Relaxed surfaces of BaZnO2 (P3121)

Miller indices refer to the conventional cell with roughly a = 5.8 Å, c = 6.7 Å. A slab's termination, or an adsorbate's site, needn't be the most stable one. Unless it was free, the lattice is the bulk crystal's, which may come from another functional.

A (12-32) slab (21 Ba, 42 O and 21 Zn atoms), relaxed in PBEsol with the first 34 atoms held:
84
Lattice="8.8724 0 0 1.1759 13.4077 0 0 0 28.1223" pbc="T T F"
Ba 6.953 1.934 11.904
O 9.131 3.945 11.893
Ba 1.503 6.3 11.925
Ba 4.852 10.866 12.008
O 4.362 2.412 12.295
Zn 4.398 4.326 12.353
O 6.524 12.9 12.409
O 1.956 10.819 12.639
O 2.255 0.269 12.877
O 6.237 4.969 12.879
Zn 4.174 0.691 13.333
Zn 7.997 4.493 13.469
Ba 5.029 7.195 13.563
O 7.207 9.207 13.552
Ba 8.451 11.562 13.584
Ba 1.752 2.72 13.668
O 2.438 7.674 13.955
Zn 2.474 9.588 14.013
O 3.424 4.754 14.069
O 7.728 2.673 14.299
O 9.203 5.531 14.537
O 4.313 10.231 14.538
Zn 2.25 5.953 14.993
Zn 6.072 9.755 15.129
O 4.107 1.061 15.212
Ba 5.351 3.416 15.244
Ba 3.105 12.457 15.223
Ba 8.701 7.982 15.327
O 9.387 12.935 15.614
Zn 8.246 1.442 15.672
O 1.5 10.016 15.728
O 5.804 7.935 15.958
O 1.213 2.085 16.198
O 7.279 10.793 16.196
O 4.284 2.506 8.156
Ba 2.899 4.344 8.535
Zn 5.961 2.275 8.738
Ba 8.834 0.476 8.987
O 0.466 5.316 8.986
Zn 0.794 7.088 9.244
O 6.2 0.446 9.401
O 1.539 2.346 9.375
O 2.394 8.024 9.549
O 7.272 3.211 9.636
Zn 9.141 3.602 9.978
O 2.946 12.257 10.017
Ba 3.515 0.884 10.099
Zn 3.987 7.47 10.331
Ba 1.233 10.232 10.275
Ba 6.822 5.624 10.389
O 8.506 7.636 10.735
Zn 7.542 12.499 10.707
O 3.93 5.549 10.801
O 7.652 10.625 10.84
O 5.354 8.33 11.229
O 9.334 13.168 11.384
Zn 7.283 8.885 11.578
Zn 2.254 12.688 11.803
Zn 9.218 11.237 16.658
Zn 2.968 1.719 16.773
Ba 3.371 8.561 16.772
Ba 8.958 4.366 16.923
O 2.312 6.245 16.866
Ba 6.806 13.275 16.976
O 6.418 4.843 17.181
O 7.264 1.817 17.429
Zn 6.38 6.747 17.396
O 4.239 2.729 17.661
O 8.279 7.407 17.849
O 3.754 13.084 17.758
Zn 6.112 3.104 18.331
O 8.802 11.882 18.412
Zn 1.184 6.833 18.538
Ba 0.147 0.442 18.559
Ba 7.372 9.632 18.622
Zn 4.202 11.591 18.569
Ba 3.667 4.889 18.914
O 4.868 10.083 19.131
O 2.388 8.168 19.212
O 0.907 5.059 19.257
O 5.611 7.176 19.252
Zn 4.166 8.276 19.616
O 5.883 3.896 20.001
Ba 7.459 5.6 20.197

A (20-21) slab (30 Ba, 60 O and 30 Zn atoms), relaxed in PBEsol with the first 42 atoms held:
120
Lattice="11.6864 0 0 2.9216 14.2798 0 0 0 27.6299" pbc="T T F"
Ba 1.911 1.949 11.784
Ba 7.754 1.949 11.784
O 4.508 2.133 12.109
O 10.351 2.133 12.109
O 6.359 6.798 12.359
O 12.202 6.798 12.359
Zn 1.708 5.195 12.639
Zn 7.552 5.195 12.639
Zn 4.63 7.58 12.625
Zn 10.473 7.58 12.625
Ba 7.865 13.527 12.632
Ba 13.708 13.527 12.632
O 3.437 5.976 12.905
O 9.281 5.976 12.905
O 7.429 10.641 13.155
O 13.273 10.641 13.155
Ba 4.832 10.826 13.48
Ba 10.676 10.826 13.48
O 0.82 3.898 13.733
O 6.663 3.898 13.733
Zn 5.348 2.369 13.815
Zn 11.191 2.369 13.815
O 0.82 0.84 13.896
O 6.663 0.84 13.896
Ba 1.911 8.192 14.15
Ba 7.754 8.192 14.15
O 4.508 8.376 14.475
O 10.351 8.376 14.475
O 6.359 13.042 14.725
O 12.202 13.042 14.725
Ba 4.943 5.491 14.998
Ba 10.786 5.491 14.998
Zn 7.552 11.438 15.005
Zn 13.395 11.438 15.005
Zn 4.63 13.823 14.991
Zn 10.473 13.823 14.991
O 3.437 12.219 15.271
O 9.281 12.219 15.271
O 4.508 2.605 15.521
O 10.351 2.605 15.521
Ba 1.911 2.789 15.846
Ba 7.754 2.789 15.846
Ba 1.865 0.716 7.922
Zn 10.267 6.515 8.267
Zn 4.728 6.683 8.329
O 5.804 8.018 8.299
O 8.664 5.821 8.399
O 5.094 12.63 8.403
O 11.647 7.513 8.544
O 10.751 12.199 8.605
Ba 13.208 12.529 8.848
O 3.51 5.607 8.971
Ba 7.861 12.558 8.969
O 3.372 2.291 9.083
Zn 8.443 4.134 9.222
O 9.845 2.936 9.308
Zn 2.65 3.975 9.293
Ba 4.888 10.151 9.323
Ba 10.735 9.857 9.431
O 13.217 10.193 9.768
O 7.367 10.251 9.807
O 0.454 0.523 9.872
Ba 7.585 7.526 10.135
O 6.224 0.405 10.216
Zn 10.417 1.366 10.191
Ba 1.863 7.375 10.185
Zn 10.508 13.273 10.208
Zn 4.569 1.294 10.261
Zn 4.616 13.185 10.262
O 12.228 14.059 10.638
O 6.283 14.034 10.694
O 1.579 4.376 10.786
O 7.358 4.382 10.771
Ba 10.729 4.528 11.225
Ba 4.889 4.595 11.269
O 3.707 11.935 11.349
Zn 2.432 10.379 11.437
O 9.58 11.947 11.395
O 9.528 8.827 11.509
O 3.776 8.865 11.459
Zn 8.295 10.427 11.464
O 6.615 10.192 16.118
O 12.513 7.088 16.24
Zn 5.362 8.609 16.169
Zn 11.209 8.609 16.188
O 12.538 10.145 16.17
O 6.631 7.068 16.264
Ba 4.88 0.135 16.364
Ba 10.729 0.217 16.408
O 1.565 0.371 16.839
O 7.353 0.347 16.871
O 3.371 4.978 16.968
O 9.308 4.964 16.981
Zn 4.578 3.429 17.37
Zn 10.427 3.388 17.434
O 6.232 4.31 17.403
Zn 7.584 5.721 17.428
Zn 1.711 5.87 17.364
Ba 10.583 11.526 17.484
Ba 4.73 11.596 17.453
O 12.145 4.246 17.755
O 10.274 8.758 17.833
O 4.483 8.812 17.852
Ba 7.77 9.069 18.214
Zn 2.635 0.75 18.34
O 9.855 1.83 18.324
Ba 2.025 8.955 18.286
Zn 8.465 0.625 18.392
O 3.379 2.426 18.538
Ba 4.942 6.462 18.653
O 6.329 13.371 18.711
Ba 10.287 6.467 18.806
O 7.816 6.753 19.055
O 11.735 13.204 19.138
O 2.192 6.444 19.209
O 2.867 11.258 19.151
O 8.832 11.159 19.319
Zn 7.666 12.415 19.31
Zn 13.263 12.384 19.351
Ba 1.907 4.056 19.677

A (11-21) slab (12 Ba, 24 O and 12 Zn atoms), relaxed in PBEsol with the first 19 atoms held:
48
Lattice="8.8724 0 0 3.1 8.3132 0 0 0 26.0977" pbc="T T F"
Zn 6.149 0.667 11.06
O 6.418 2.616 11.51
O 1.849 0.532 11.699
Ba 3.345 6.352 11.692
O 10.039 4.378 12.083
O 5.935 5.961 12.171
O 8.043 8.177 12.313
Ba 8.795 2.077 12.584
Zn 5.9 4.097 12.61
Zn 6.123 7.854 12.845
O 4.061 3.572 13.253
Ba 8.545 5.934 13.577
Zn 2.301 4.156 13.737
O 2.57 6.105 14.186
Ba 5.269 1.527 14.368
O 6.873 4.02 14.376
O 7.859 1.137 14.848
O 6.191 7.867 14.759
O 9.967 3.353 14.99
O 5.98 4.973 8.256
Ba 10.286 7.27 8.561
Zn 4.288 5.374 8.676
Ba 7.166 3.051 8.987
O 4.059 7.301 8.987
O 5.374 0.751 9.271
O 8.767 5.564 9.34
O 2.955 4.663 9.73
Ba 6.777 6.979 9.668
O 9.596 2.444 9.762
Zn 0.763 0.589 9.952
Zn 9.934 4.324 10.111
Ba 3.513 2.363 10.649
O 7.921 0.033 10.895
Ba 4.975 5.574 15
Zn 10.906 7.557 15.278
Zn 8.017 3.026 15.5
Ba 1.511 1.118 16.11
O 9.074 7.239 16.116
Zn 7.23 7.573 16.437
O 4.438 1.451 17.02
Ba 9.852 4.955 17.084
O 2.961 7.613 17.171
O 8.433 2.807 17.367
Zn 4.044 3.079 17.53
O 6.073 6.569 17.511
Ba 6.963 0.931 17.808
Zn 4.28 6.451 17.821
O 3.443 4.688 17.853

A (11-21) slab (24 Ba, 48 O and 24 Zn atoms), relaxed in PBEsol with the first 36 atoms held:
96
Lattice="8.8724 0 0 2.6724 16.6264 0 0 0 26.5062" pbc="T T F"
O 1.594 3.214 11.51
O 7.366 11.527 11.51
O 6.917 6.766 11.699
Ba 4.02 7.399 11.692
O 3.817 15.08 11.699
Ba 9.792 15.712 11.692
O 4.51 0.437 12.083
O 1.41 8.75 12.083
O 4.559 4.835 12.171
O 10.332 13.148 12.171
O 7.372 3.634 12.313
O 4.272 11.947 12.313
Ba 1.919 0.799 12.584
Zn 2.8 4.217 12.61
Ba 7.692 9.112 12.584
Zn 8.572 12.53 12.61
Zn 6.399 5.32 12.845
Zn 3.299 13.633 12.845
O 1.665 5.757 13.253
O 7.438 14.07 13.253
Ba 5.445 2.38 13.577
Ba 2.345 10.693 13.577
Zn 1.598 7.609 13.737
Zn 7.37 15.922 13.737
O 3.518 8.039 14.186
O 9.29 16.352 14.186
O 3.068 3.278 14.376
Ba 9.044 3.91 14.368
O 8.841 11.591 14.376
Ba 5.944 12.223 14.368
O 0.711 1.346 14.848
O 6.434 5.261 14.759
O 6.484 9.659 14.848
O 3.334 13.575 14.759
O 3.524 0.146 14.99
O 9.296 8.459 14.99
Ba 4.349 9.953 8.323
O 9.337 12.782 8.438
Ba 7.182 1.14 8.584
O 5.601 6.717 8.592
Zn 3.856 6.759 8.737
Zn 9.204 14.548 8.685
O 10.981 15.356 8.894
Ba 2.175 2.658 9.136
Ba 7.999 10.952 9.057
O 4.873 2.293 9.226
O 8.349 3.49 9.254
O 2.234 10.273 9.26
O 5.265 12 9.273
O 2.318 6.94 9.541
O 8.145 15.783 9.571
O 2.478 0.332 9.749
O 8.415 8.445 9.715
Ba 2.65 12.747 9.826
Ba 6.013 4.353 9.917
Zn 6.667 7.78 9.911
Zn 3.478 16.104 9.96
Zn 4.379 0.68 10.149
Zn 10.277 8.829 10.118
O 5.421 9.207 10.5
O 8.509 0.918 10.779
Ba 6.2 14.252 10.778
Ba 9.262 5.901 10.896
Zn 5.444 11.129 11.042
Zn 8.556 2.795 11.077
Ba 9.663 13.875 15.105
Ba 3.833 5.576 15.232
Zn 7.776 0.792 15.35
Zn 4.635 9.076 15.404
Zn 2.534 1.842 15.517
Zn 8.309 10.142 15.51
O 6.643 2.325 15.942
O 3.649 10.718 15.925
Ba 7.21 7.252 16.294
Ba 4.215 15.582 16.286
Zn 6.718 4.176 16.5
Zn 3.497 12.462 16.513
O 8.737 4.375 16.893
O 5.616 12.894 16.969
Ba 5.026 0.748 17.095
O 8.091 0.065 17.248
O 4.946 8.347 17.273
Ba 1.666 8.909 17.34
O 2.538 1.362 17.375
O 2.62 6.315 17.427
O 8.341 10.513 17.354
O 5.539 5.245 17.47
Zn 7.089 13.697 17.464
O 2.67 13.732 17.58
Zn 9.686 5.828 17.689
O 8.37 14.88 17.666
Zn 4.407 6.63 17.92
Zn 10.261 14.985 17.885
Ba 9.219 2.201 17.972
Ba 6.086 10.435 17.968
O 8.8 7.39 18.117
